Relaxed structures: Fm-3m Pt(110) on Cmcm Sr2Ta2O7(010)

2 cells of Pt(110) on 1 of Sr2Ta2O7(010), with [001] along [100]; the film is strained by +2.2% and +0.5% in the plane and −1.3% along its normal. The learned potential PET-MAD placed the film on the substrate, for up to three pairs of terminations. DFT then relaxed up to 6 Å on each side of the interface, with the rest of the substrate held and the rest of the film rigid, and the same atoms of each slab alone.

The interface (O28Pt18Sr8Ta8), relaxed in r2SCAN+rVV10:
62
Lattice="3.9549 0 0 0 5.6893 0 0 0 51.2" pbc="T T F"
O 1.979 2.858 6.807
O 1.978 5.657 6.819
Sr 0 4.257 7.312
Ta 1.979 1.418 7.925
O 0 1.422 8.289
O 1.975 2.824 9.647
O 1.977 0.03 9.656
Sr 0.005 1.424 10.892
Ta 1.982 4.268 10.88
O 0 4.267 11.088
O 1.977 0 12.37
O 1.977 2.845 12.37
O 0 1.422 13.651
Sr 0 4.267 13.825
Ta 1.977 1.422 13.866
O 1.977 2.893 15.075
O 1.977 5.641 15.075
O 0 4.267 16.434
Ta 1.977 4.267 16.72
O 1.977 2.907 17.992
O 1.977 5.627 17.992
Sr 0 1.422 18.158
Sr 1.977 4.267 20.174
O 0 0.062 20.34
O 0 2.783 20.34
Ta 0 1.422 21.611
O 1.977 1.422 21.898
O 0 0.048 23.257
O 0 2.796 23.257
Sr 1.977 1.422 24.507
Ta 0 4.267 24.465
O 1.977 4.267 24.681
O 0 0 25.962
O 0 2.845 25.962
O 1.977 1.423 27.245
Sr 1.977 4.267 27.42
Ta 0 1.422 27.457
O 0 2.888 28.668
O 0 5.646 28.668
O 1.977 4.267 30.022
Ta 0 4.267 30.312
O 0 2.878 31.544
O 0 5.657 31.544
Sr 1.977 1.423 31.608
Pt 0 2.869 33.76
Pt 0 5.667 33.76
Pt 1.977 1.423 34.942
Pt 1.977 4.268 34.976
Pt 0 0.006 36.346
Pt 0 2.841 36.346
Pt 1.977 1.424 37.728
Pt 1.977 4.269 37.734
Pt 3.954 0.002 39.088
Pt 3.954 2.847 39.088
Pt 1.978 1.425 40.431
Pt 1.978 4.269 40.431
Pt 0.002 0.003 41.787
Pt 0.002 2.848 41.787
Pt 1.983 1.425 43.288
Pt 1.983 4.269 43.288
Pt 0.008 0.001 44.424
Pt 0.008 2.846 44.424

The strained slab of Fm-3m Pt(110) alone (Pt18), relaxed in r2SCAN+rVV10:
18
Lattice="3.9549 0 0 0 5.6893 0 0 0 24" pbc="T T F"
Pt 0.013 0.014 6.685
Pt 0.013 2.859 6.685
Pt 1.989 1.434 7.81
Pt 1.989 4.279 7.81
Pt 0.007 0.007 9.315
Pt 0.007 2.852 9.315
Pt 1.984 1.428 10.629
Pt 1.984 4.273 10.629
Pt 0.006 0.006 12.007
Pt 0.006 2.851 12.007
Pt 1.984 1.429 13.35
Pt 1.984 4.274 13.35
Pt 0.008 0.007 14.706
Pt 0.008 2.852 14.706
Pt 1.99 1.429 16.207
Pt 1.99 4.273 16.207
Pt 0.015 0.005 17.343
Pt 0.015 2.85 17.343
